Relaxed structures from a DFT study of the gas-phase abstraction Ir(EtCp)(chd) + CH3 → Ir(cyclo[C(CH2CH2)CHCHCHCH])(chd) + CH4; chd: 1,3-cyclohexadiene

They can include metastable forms and fragments. Learned potentials proposed many of the starting structures.

A free molecule (13 C, 16 H and 1 Ir atoms, doublet), relaxed in ωB97X-D3(BJ):
30
pbc="F F F"
Ir -0.608 -0.489 -0.162
C 1.161 2.798 -0.395
H 1.693 3.751 -0.339
H 1.684 1.881 -0.114
C -0.31 2.771 -0.64
H -0.861 3.01 0.294
H -0.588 3.572 -1.35
C -0.83 1.458 -1.165
C -0.122 0.549 -2.025
H 0.886 0.689 -2.41
C -1.011 -0.545 -2.319
H -0.776 -1.404 -2.947
C -2.268 -0.289 -1.687
H -3.148 -0.928 -1.731
C -2.154 0.941 -0.971
H -2.935 1.416 -0.377
C -0.732 -0.93 1.895
H -1.597 -0.645 2.499
C -0.698 -2.147 1.138
H -1.536 -2.849 1.128
C 0.474 -2.252 0.294
H 0.445 -3.06 -0.446
C 1.856 -1.971 0.871
H 2.571 -1.879 0.039
H 2.192 -2.829 1.481
C 1.817 -0.677 1.698
H 2.109 -0.86 2.748
H 2.532 0.061 1.303
C 0.415 -0.082 1.647
H 0.336 0.938 2.042

The reactants' complex (14 C, 20 H and 1 Ir atoms, doublet), relaxed in ωB97X-D3(BJ):
35
pbc="F F F"
Ir 0.035 -0.653 -0.401
C -1.321 2.802 0.124
H -1.406 3.857 0.429
H -0.906 2.227 0.965
H -2.34 2.427 -0.064
C -0.434 2.659 -1.112
H 0.572 3.051 -0.895
H -0.836 3.282 -1.931
C -0.3 1.246 -1.613
C 0.9 0.615 -2.069
H 1.891 1.068 -2.064
C 0.579 -0.702 -2.527
H 1.283 -1.422 -2.942
C -0.84 -0.895 -2.389
H -1.41 -1.768 -2.701
C -1.366 0.302 -1.797
H -2.414 0.475 -1.555
C 1.304 -1.195 1.194
H 2.33 -0.829 1.278
C 0.186 -0.45 1.694
H 0.311 0.518 2.186
C -1.088 -1.046 1.351
H -1.963 -0.41 1.531
C -1.321 -2.532 1.589
H -1.488 -2.719 2.666
H -2.246 -2.831 1.073
C -0.121 -3.332 1.06
H 0.347 -3.934 1.861
H -0.439 -4.042 0.281
C 0.907 -2.379 0.463
H 1.708 -2.868 -0.104
C 2.472 2.37 1.101
H 1.847 3.109 1.607
H 2.007 1.548 0.552
H 3.56 2.453 1.159
